Relaxed surfaces of KC9Zr18Br18 (P-3m1)

Miller indices refer to the conventional cell with roughly a = 10.4 Å, c = 11.2 Å. A slab's termination, or an adsorbate's site, needn't be the most stable one. Unless it was free, the lattice is the bulk crystal's, which may come from another functional.

A (0001) slab (18 Br, 9 C, 1 K and 18 Zr atoms), relaxed in RPBE with the first 10 atoms held:
46
Lattice="10.6394 0 0 -5.3197 9.214 0 0 0 24.668" pbc="T T F"
K 0 0 6.867
Br 1.797 1.037 9.277
Br 5.32 1.026 9.332
Br 8.843 1.037 9.277
Br 0 4.095 9.329
Br 3.549 4.094 9.332
Br 7.091 4.094 9.332
Br 5.32 7.139 9.277
Br -1.774 7.167 9.329
Br 1.774 7.167 9.329
Zr 0 2.059 11.317
Zr 3.562 2.057 11.322
Zr 7.077 2.057 11.322
Zr -1.775 5.118 11.315
Zr 1.775 5.118 11.315
Zr 5.32 5.101 11.322
Zr -3.537 8.185 11.317
Zr 0 8.193 11.315
Zr 3.537 8.185 11.317
C 0 0 12.462
C 3.546 -0.001 12.477
C 7.094 -0.001 12.477
C -1.772 3.071 12.477
C 1.772 3.071 12.477
C 5.32 3.071 12.488
C -3.546 6.144 12.477
C 0 6.143 12.48
C 3.546 6.144 12.477
Zr 1.772 1.023 13.648
Zr 8.867 1.023 13.648
Zr 5.32 7.168 13.648
Zr 5.32 1.02 13.662
Zr 0 4.096 13.658
Zr 3.543 4.097 13.662
Zr 7.096 4.097 13.662
Zr -1.772 7.166 13.658
Zr 1.772 7.166 13.658
Br 0 2.046 15.61
Br 3.544 2.046 15.615
Br 7.095 2.046 15.615
Br -1.772 5.119 15.617
Br 1.772 5.119 15.617
Br 5.32 5.121 15.615
Br -3.548 8.191 15.61
Br 0 8.189 15.617
Br 3.548 8.191 15.61

A (0001) slab with H added as an adsorbate (18 Br, 9 C, 1 H, 1 K and 18 Zr atoms), relaxed in RPBE with the first 10 atoms held:
47
Lattice="10.6394 0 0 -5.3197 9.214 0 0 0 24.668" pbc="T T F"
K 0 0 6.867
Br 1.797 1.037 9.277
Br 5.32 1.026 9.332
Br 8.843 1.037 9.277
Br 0 4.095 9.329
Br 3.549 4.094 9.332
Br 7.091 4.094 9.332
Br 5.32 7.139 9.277
Br -1.774 7.167 9.329
Br 1.774 7.167 9.329
Zr 0 2.057 11.311
Zr 3.563 2.057 11.335
Zr 7.077 2.057 11.335
Zr -1.774 5.119 11.324
Zr 1.774 5.119 11.324
Zr 5.32 5.1 11.335
Zr -3.539 8.186 11.311
Zr 0 8.191 11.324
Zr 3.539 8.186 11.311
C 0 0 12.2
C 3.527 0.004 12.494
C 7.112 0.004 12.494
C 1.767 3.053 12.494
C 5.32 3.071 12.494
C 8.873 3.053 12.494
C 0 6.143 12.489
C 3.559 6.157 12.494
C 7.08 6.157 12.494
Zr 1.695 0.978 13.697
Zr 5.32 1.023 13.673
Zr 8.945 0.978 13.697
Zr 0 4.107 13.677
Zr 3.546 4.095 13.673
Zr 7.093 4.095 13.673
Zr -1.763 7.161 13.677
Zr 1.763 7.161 13.677
Zr 5.32 7.257 13.697
H 0 0 14.228
Br 3.543 2.045 15.613
Br 7.097 2.045 15.613
Br -1.771 5.12 15.627
Br 1.771 5.12 15.627
Br 5.32 5.123 15.613
Br 0 8.187 15.627
Br 0 2.126 15.721
Br -3.479 8.151 15.721
Br 3.479 8.151 15.721

A (0001) slab (18 Br, 9 C, 1 K and 18 Zr atoms), relaxed in RPBE with the first 36 atoms held:
46
Lattice="10.6394 0 0 -5.3197 9.214 0 0 0 24.668" pbc="T T F"
Br 0 2.048 6.564
Br 3.546 2.047 6.563
Br 7.093 2.047 6.563
Br -1.772 5.12 6.563
Br 1.772 5.12 6.563
Br 5.32 5.119 6.563
Br -3.546 8.19 6.564
Br 0 8.189 6.563
Br 3.546 8.19 6.564
Zr 1.773 1.024 8.525
Zr 5.32 1.02 8.518
Zr 8.866 1.024 8.525
Zr 0 4.097 8.523
Zr 3.543 4.097 8.518
Zr 7.096 4.097 8.518
Zr -1.772 7.165 8.523
Zr 1.772 7.165 8.523
Zr 5.32 7.167 8.525
C 0 0 9.697
C 3.546 0 9.697
C 7.094 0 9.697
C -1.773 3.071 9.697
C 1.773 3.071 9.697
C 5.32 3.071 9.691
C -3.547 6.143 9.697
C 0 6.143 9.702
C 3.547 6.143 9.697
Zr 0 2.054 10.858
Zr 3.56 2.055 10.862
Zr 7.08 2.055 10.862
Zr -1.776 5.117 10.871
Zr 1.776 5.117 10.871
Zr 5.32 5.104 10.862
Zr -3.541 8.187 10.858
Zr 0 8.194 10.871
Zr 3.541 8.187 10.858
Br 1.796 1.037 12.884
Br 5.32 1.027 12.853
Br 8.843 1.037 12.884
Br 0 4.093 12.859
Br 3.548 4.093 12.853
Br 7.091 4.093 12.853
Br 5.32 7.141 12.887
Br -1.775 7.169 12.859
Br 1.775 7.169 12.859
K 0 0.021 15.295
